Relaxed structures: Fm-3m Ca(110) on Im-3m Mo(110)

2 cells of Ca(110) on 6 of Mo(110), with [001] along [1-1-1]; the film is strained by −1.8% and −1.8% in the plane and +1.0% along its normal. The learned potential PET-MAD placed the film on the substrate, for up to three pairs of terminations. DFT then relaxed up to 6 Å on each side of the interface, with the rest of the substrate held and the rest of the film rigid, and the same atoms of each slab alone.

The interface (Ca12Mo36), relaxed in r2SCAN+rVV10:
48
Lattice="-5.4539 0 0 0 -7.713 0 0 0 35.84" pbc="T T F"
Mo -4.546 -6.425 6.574
Mo -1.819 -6.425 6.574
Mo -2.728 -3.854 6.574
Mo -0.001 -3.854 6.574
Mo -3.637 -1.283 6.574
Mo -0.91 -1.283 6.574
Mo -3.636 -5.142 8.694
Mo -0.909 -5.142 8.694
Mo -4.545 -2.571 8.694
Mo -1.818 -2.571 8.694
Mo -2.727 0 8.694
Mo 0 0 8.694
Mo -4.545 -6.428 10.92
Mo -1.818 -6.428 10.92
Mo -2.727 -3.857 10.92
Mo 0 -3.857 10.92
Mo -3.636 -1.286 10.92
Mo -0.909 -1.286 10.92
Mo -3.637 -5.14 13.137
Mo -0.907 -5.143 13.13
Mo -4.546 -2.568 13.143
Mo -1.817 -2.569 13.141
Mo -2.73 -0.004 13.142
Mo -0.001 -0.003 13.136
Mo -1.808 -6.445 15.348
Mo -4.565 -6.429 15.35
Mo -2.706 -3.856 15.358
Mo -0.025 -3.84 15.375
Mo -3.629 -1.29 15.381
Mo -0.924 -1.285 15.374
Mo -3.603 -5.165 17.364
Mo -2.695 -7.705 17.549
Mo -0.035 -7.649 17.544
Mo -4.578 -2.592 17.481
Mo -0.948 -5.124 17.632
Mo -1.816 -2.566 17.664
Ca -4.071 -4.884 20.003
Ca -4.071 -1.188 20.024
Ca -1.357 -6.848 20.86
Ca -1.342 -3.022 21.29
Ca -4.085 -4.855 23.535
Ca -4.083 -0.972 23.53
Ca -1.358 -6.759 25.459
Ca -1.358 -2.903 25.459
Ca -4.086 -4.835 27.403
Ca -4.086 -0.978 27.403
Ca -1.358 -6.765 29.336
Ca -1.358 -2.908 29.336

The strained slab of Fm-3m Ca(110) alone (Ca12), relaxed in r2SCAN+rVV10:
12
Lattice="-5.4539 0 0 0 -7.713 0 0 0 23.04" pbc="T T F"
Ca -4.101 -4.834 6.569
Ca -4.101 -0.978 6.567
Ca -1.374 -6.76 8.548
Ca -1.374 -2.904 8.548
Ca -4.101 -4.83 10.492
Ca -4.101 -0.973 10.491
Ca -1.374 -6.757 12.504
Ca -1.374 -2.9 12.504
Ca -4.102 -4.832 14.449
Ca -4.102 -0.976 14.449
Ca -1.374 -6.762 16.381
Ca -1.374 -2.906 16.381
